Relaxed crystal structures

Y2PdGe3 (P6/mmm), relaxed in r2SCAN:
{"group": "P6/mmm", "cell": {"a": 8.374, "c": 4.076}, "sites": [["Y", "1a", 0, 0, 0], ["Y", "3f", 0.5, 0, 0], ["Pd", "2d", "1/3", "2/3", 0.5], ["Ge", "6m", 0.1677, 0.3354, 0.5]]}

Y4PdTe4 (P-43m), relaxed in r2SCAN:
{"group": "P-43m", "cell": {"a": 6.315}, "sites": [["Pd", "1a", 0, 0, 0], ["Y", "4e", 0.2606, 0.2606, 0.2606], ["Te", "4e", 0.7456, 0.7456, 0.7456]]}

Y5PdTe4 (R-3m), relaxed in r2SCAN:
{"group": "R-3m", "cell": {"a": 4.247, "c": 54.907}, "sites": [["Pd", "3a", 0, 0, 0], ["Y", "6c", 0, 0, 0.3063], ["Y", "6c", 0, 0, 0.0996], ["Y", "3b", 0, 0, 0.5], ["Te", "6c", 0, 0, 0.3989], ["Te", "6c", 0, 0, 0.2003]]}

Y5PdTe4 (I4/m), relaxed in r2SCAN:
{"group": "I4/m", "cell": {"a": 9.67, "c": 6.156}, "sites": [["Pd", "2a", 0, 0, 0], ["Y", "2b", 0, 0, 0.5], ["Y", "8h", 0.2694, 0.095, 0], ["Te", "8h", 0.1922, 0.411, 0]]}

Y2PdAg (Fm-3m), relaxed in PBEsol:
{"group": "Fm-3m", "cell": {"a": 7.043}, "sites": [["Y", "8c", 0.25, 0.25, 0.25], ["Pd", "4a", 0, 0, 0], ["Ag", "4b", 0.5, 0.5, 0.5]]}

Y2PdCd (Fm-3m), relaxed in PBEsol:
{"group": "Fm-3m", "cell": {"a": 7.146}, "sites": [["Y", "8c", 0.25, 0.25, 0.25], ["Pd", "4a", 0, 0, 0], ["Cd", "4b", 0.5, 0.5, 0.5]]}

Y3Pd4 (R-3), relaxed in r2SCAN:
{"group": "R-3", "cell": {"a": 13.206, "c": 5.724}, "sites": [["Y", "18f", 0.0406, 0.2099, 0.2368], ["Pd", "18f", 0.2708, 0.2184, 0.2785], ["Pd", "3a", 0, 0, 0], ["Pd", "3b", 0, 0, 0.5]]}

Y4PdAg3 (Im-3m), relaxed in r2SCAN:
{"group": "Im-3m", "cell": {"a": 7.187}, "sites": [["Y", "8c", 0.25, 0.25, 0.25], ["Pd", "2a", 0, 0, 0], ["Ag", "6b", 0, 0.5, 0.5]]}

CaY3Pd4 (Im-3m), relaxed in r2SCAN:
{"group": "Im-3m", "cell": {"a": 6.99}, "sites": [["Pd", "8c", 0.25, 0.25, 0.25], ["Ca", "2a", 0, 0, 0], ["Y", "6b", 0, 0.5, 0.5]]}

Y2PdPt (Fm-3m), relaxed in PBEsol:
{"group": "Fm-3m", "cell": {"a": 6.91}, "sites": [["Y", "8c", 0.25, 0.25, 0.25], ["Pd", "4a", 0, 0, 0], ["Pt", "4b", 0.5, 0.5, 0.5]]}

Y5PdTe4 (Cmcm), no spin, relaxed in r2SCAN:
{"group": "Cmcm", "cell": {"a": 4.197, "b": 61.556, "c": 4.331}, "sites": [["Pd", "4c", 0, 0.4848, 0.25], ["Y", "4c", 0, 0.4389, 0.25], ["Te", "4c", 0, 0.3842, 0.25], ["Y", "4c", 0, 0.3342, 0.25], ["Te", "4c", 0, 0.2803, 0.25], ["Y", "4c", 0, 0.2302, 0.25], ["Te", "4c", 0, 0.1757, 0.25], ["Y", "4c", 0, 0.1253, 0.25], ["Te", "4c", 0, 0.0731, 0.25], ["Y", "4c", 0, 0.0218, 0.25]]}

Y5PdTe4 (Cmcm), relaxed in r2SCAN:
{"group": "Cmcm", "cell": {"a": 4.197, "b": 61.551, "c": 4.331}, "sites": [["Pd", "4c", 0, 0.4848, 0.25], ["Y", "4c", 0, 0.4389, 0.25], ["Te", "4c", 0, 0.3842, 0.25], ["Y", "4c", 0, 0.3342, 0.25], ["Te", "4c", 0, 0.2804, 0.25], ["Y", "4c", 0, 0.2302, 0.25], ["Te", "4c", 0, 0.1757, 0.25], ["Y", "4c", 0, 0.1253, 0.25], ["Te", "4c", 0, 0.0731, 0.25], ["Y", "4c", 0, 0.0218, 0.25]]}

SrY3Pd4 (Im-3m), relaxed in PBEsol:
{"group": "Im-3m", "cell": {"a": 6.998}, "sites": [["Pd", "8c", 0.25, 0.25, 0.25], ["Sr", "2a", 0, 0, 0], ["Y", "6b", 0, 0.5, 0.5]]}

YMgPd (P-62m), relaxed in r2SCAN:
{"group": "P-62m", "cell": {"a": 7.452, "c": 4.053}, "sites": [["Y", "3f", 0.5878, 0, 0], ["Mg", "3g", 0.2436, 0, 0.5], ["Pd", "2d", "1/3", "2/3", 0.5], ["Pd", "1a", 0, 0, 0]]}

CaY3Pd4 (Im-3m), relaxed in PBEsol:
{"group": "Im-3m", "cell": {"a": 6.918}, "sites": [["Pd", "8c", 0.25, 0.25, 0.25], ["Ca", "2a", 0, 0, 0], ["Y", "6b", 0, 0.5, 0.5]]}
